Relaxed structures: Fm-3m ThO2(110) on Im-3 IrP3(110)

2 cells of ThO2(110) on 1 of IrP3(110), with [1-12] along [1-1-1]; the film is strained by +1.5% and +1.5% in the plane and −1.3% along its normal. The learned potential PET-MAD placed the film on the substrate, for up to three pairs of terminations. DFT then relaxed up to 6 Å on each side of the interface, with the rest of the substrate held and the rest of the film rigid, and the same atoms of each slab alone.

The interface (16 Ir, 40 O, 48 P and 20 Th atoms), relaxed in r2SCAN+rVV10:
124
Lattice="6.9451 0 0 -2.315 6.5479 0 0 0 56" pbc="T T F"
Ir 3.526 0.059 7.21
P 2.428 1.898 7.749
P 4.025 3.401 7.823
P 0.107 4.897 8.142
P 4.697 0.246 9.026
P 5.781 2.177 9.018
Ir 1.156 1.664 9.736
P -1.263 5.834 9.679
P 1.376 3.976 9.815
Ir 3.528 4.891 9.777
P 3.256 1.212 10.633
P 4.554 3.036 10.685
P 0.049 4.879 11.373
P 0.033 1.418 11.802
P 3.316 6.042 11.804
Ir 3.473 0 12.613
Ir -1.157 3.274 12.613
P 1.318 0.499 13.402
P 4.599 5.139 13.402
P 4.599 1.659 13.834
P 0.031 3.523 14.623
P 1.318 5.344 14.623
Ir 1.157 1.637 15.449
P 3.312 2.569 15.411
Ir 3.473 4.911 15.449
P 5.949 0.705 15.487
P -1.318 4.478 16.275
P -0.031 6.298 16.275
P 4.661 1.615 17.064
P 0.997 2.775 17.496
P 2.346 4.683 17.496
Ir 3.473 0 18.284
Ir -1.157 3.274 18.284
P 2.284 1.865 19.073
P 3.633 3.773 19.073
P -0.031 4.933 19.505
P 4.661 0.249 20.293
P 5.949 2.07 20.293
Ir 1.157 1.637 21.119
Ir 3.473 4.911 21.119
P -1.318 5.843 21.082
P 1.318 3.979 21.157
P 3.312 1.204 21.946
P 4.599 3.025 21.946
P 0.031 4.889 22.734
P 0.031 1.409 23.166
P 3.312 6.049 23.166
Ir 1.152 6.544 23.941
Ir 5.783 3.265 23.967
P 1.32 0.493 24.764
P 4.599 5.144 24.768
P 4.58 1.67 25.196
P 1.319 5.29 25.875
P 0.018 3.456 25.973
Ir 1.187 1.628 26.831
P 3.329 2.63 26.79
Ir 3.426 4.979 26.804
P 5.918 0.786 26.898
P 0.1 6.148 27.564
P -1.374 4.467 27.671
P 4.687 1.849 28.509
P 1.835 4.967 28.675
P 1.016 2.916 28.774
Ir -1.053 3.381 29.637
O 4.572 4.415 31.146
O -0.153 2.839 31.423
Th 2.278 3.668 31.444
Th -0.086 0.381 31.467
O 2.07 1.261 31.568
O 2.465 6.014 31.681
Th 3.381 0.382 33.255
O 5.752 1.255 33.334
O 3.423 2.888 33.312
Th -1.257 3.66 33.318
O 1.033 4.438 33.313
O -1.33 6.054 33.287
O 2.191 1.212 35.244
Th -0.114 0.393 35.29
O -0.107 2.856 35.294
Th 2.202 3.67 35.284
O 4.507 4.497 35.296
O 2.207 6.121 35.261
Th 3.356 0.396 37.222
O 5.664 1.219 37.221
O 3.364 2.847 37.224
Th -1.274 3.67 37.222
O 1.034 4.493 37.221
O -1.266 6.121 37.224
Th -0.116 0.396 39.172
O 2.192 1.219 39.17
O -0.109 2.847 39.174
Th 2.199 3.67 39.172
O 4.507 4.493 39.17
O 2.206 6.121 39.174
Th 3.356 0.396 41.121
O 5.664 1.219 41.12
O 3.364 2.847 41.124
Th -1.274 3.67 41.121
O 1.034 4.493 41.12
O -1.266 6.121 41.124
Th -0.116 0.396 43.071
O 2.192 1.219 43.07
O -0.109 2.847 43.073
Th 2.199 3.67 43.071
O 4.507 4.493 43.07
O 2.206 6.121 43.073
Th 3.358 0.397 44.985
O 5.666 1.22 45.012
O 3.366 2.843 45.01
Th -1.272 3.671 44.985
O 1.036 4.494 45.012
O -1.264 6.117 45.01
O 2.208 1.21 46.963
O -0.124 2.861 46.961
O 4.523 4.484 46.963
O 2.191 6.135 46.961
Th -0.114 0.396 47.101
Th 2.201 3.67 47.101
Th 3.355 0.392 48.726
Th -1.275 3.666 48.726
O 5.592 1.273 48.836
O 3.433 2.793 48.839
O 0.962 4.547 48.836
O -1.197 6.067 48.839

The strained slab of Fm-3m ThO2(110) alone (40 O and 20 Th atoms), relaxed in r2SCAN+rVV10:
60
Lattice="6.9451 0 0 -2.315 6.5479 0 0 0 30.72" pbc="T T F"
O 2.07 1.285 6.656
O -0.085 2.808 6.656
O 4.385 4.559 6.656
O 2.23 6.082 6.656
Th 6.779 0.41 6.759
Th 2.15 3.684 6.759
Th 3.307 0.41 8.435
Th 5.622 3.684 8.435
O 5.629 1.224 8.534
O 3.3 2.87 8.534
O 0.999 4.498 8.534
O -1.33 6.144 8.534
Th 6.779 0.41 10.523
O 2.143 1.234 10.488
O -0.159 2.861 10.487
Th 2.149 3.684 10.523
O 4.458 4.508 10.488
O 2.156 6.135 10.487
Th 3.306 0.41 12.435
O 5.614 1.234 12.434
O 3.313 2.862 12.437
Th 5.621 3.684 12.435
O 0.984 4.508 12.434
O -1.317 6.136 12.437
Th 6.779 0.41 14.385
O 2.141 1.234 14.384
O -0.159 2.862 14.387
Th 2.148 3.684 14.385
O 4.456 4.508 14.384
O 2.156 6.136 14.387
Th 3.306 0.41 16.334
O 5.614 1.234 16.333
O 3.313 2.862 16.337
Th 5.621 3.684 16.334
O 0.984 4.508 16.333
O -1.317 6.136 16.337
Th 6.779 0.41 18.284
O 2.141 1.234 18.283
O -0.159 2.862 18.286
Th 2.148 3.684 18.284
O 4.456 4.508 18.283
O 2.156 6.136 18.286
Th 3.308 0.412 20.198
O 5.616 1.235 20.225
O 3.316 2.858 20.224
Th 5.623 3.686 20.198
O 0.986 4.508 20.225
O -1.314 6.132 20.224
O 2.158 1.224 22.176
O -0.175 2.876 22.174
O 4.473 4.498 22.176
O 2.14 6.15 22.174
Th 6.78 0.411 22.314
Th 2.15 3.685 22.314
Th 3.305 0.406 23.939
Th 5.62 3.68 23.939
O 5.542 1.288 24.049
O 0.911 4.562 24.049
O 3.383 2.808 24.052
O -1.247 6.082 24.052
